Relaxed crystal structures

NiC4Bi2 (P21/m), relaxed in r2SCAN+rVV10:
{"group": "P2_1/m", "cell": {"a": 4.947, "b": 4.232, "c": 11.036, "beta": 94.16}, "sites": [["C", "4f", 0.1252, 0.083, 0.0004], ["C", "4f", 0.6249, 0.0831, -0.0003], ["Ni", "2e", 0.15, 0.25, 0.4791], ["Bi", "2e", 0.9106, 0.25, 0.6829], ["Bi", "2e", 0.6277, 0.25, 0.376]]}

KC4Bi2 (P21/m), relaxed in r2SCAN+rVV10:
{"group": "P2_1/m", "cell": {"a": 4.946, "b": 4.302, "c": 14.446, "beta": 97.69}, "sites": [["C", "4f", 0.1253, 0.0834, 0.0001], ["C", "4f", 0.6249, 0.0835, 0.0006], ["K", "2e", 0.7999, 0.25, 0.8078], ["Bi", "2e", 0.2481, 0.25, 0.6184], ["Bi", "2e", 0.1882, 0.25, 0.3946]]}

Bi2MnO4 (P21), relaxed in r2SCAN+rVV10:
{"group": "P2_1", "cell": {"a": 5.504, "b": 4.458, "c": 9.591, "beta": 94.76}, "sites": [["Mn", "2a", 0.2517, 0.5, 0.0018], ["O", "2a", 0.0124, 0.2517, 0.1062], ["O", "2a", 0.5192, 0.7479, 0.1077], ["Bi", "2a", 0.0513, 0.2489, 0.3197], ["Bi", "2a", 0.5373, 0.7512, 0.3221], ["O", "2a", 0.1562, 0.7483, 0.3317], ["O", "2a", 0.437, 0.2511, 0.336]]}

Ti4CBi2 (Pmma), relaxed in r2SCAN+rVV10:
{"group": "Pmma", "cell": {"a": 13.459, "b": 3.215, "c": 5.803}, "sites": [["C", "2a", 0, 0, 0], ["Ti", "4i", 0.0776, 0, 0.3261], ["Ti", "4j", 0.0799, 0.5, 0.8479], ["Bi", "2e", 0.25, 0, 0.6609], ["Bi", "2f", 0.25, 0.5, 0.1653]]}

KBi2O4 (R32), relaxed in r2SCAN+rVV10:
{"group": "R32", "cell": {"a": 7.277, "c": 19.043}, "sites": [["K", "6c", 0, 0, 0.1751], ["Bi", "3a", 0, 0, 0], ["Bi", "9d", 0.4562, 0, 0], ["O", "6c", 0, 0, 0.3762], ["O", "18f", 0.0557, 0.4937, 0.603]]}

NaC4Bi2 (P21/m), relaxed in r2SCAN+rVV10:
{"group": "P2_1/m", "cell": {"a": 4.907, "b": 4.287, "c": 12.819, "beta": 100.35}, "sites": [["C", "4f", 0.1253, 0.0835, 0.0005], ["C", "4f", 0.6248, 0.0835, -0.0005], ["Na", "2e", 0.2548, 0.25, 0.4997], ["Bi", "2e", 0.8849, 0.25, 0.7035], ["Bi", "2e", 0.6903, 0.25, 0.2974]]}

KPt4Bi2 (R-3m), relaxed in r2SCAN+rVV10:
{"group": "R-3m", "cell": {"a": 4.462, "c": 27.959}, "sites": [["K", "3a", 0, 0, 0], ["Pt", "6c", 0, 0, 0.1509], ["Pt", "6c", 0, 0, 0.4496], ["Bi", "6c", 0, 0, 0.2512]]}
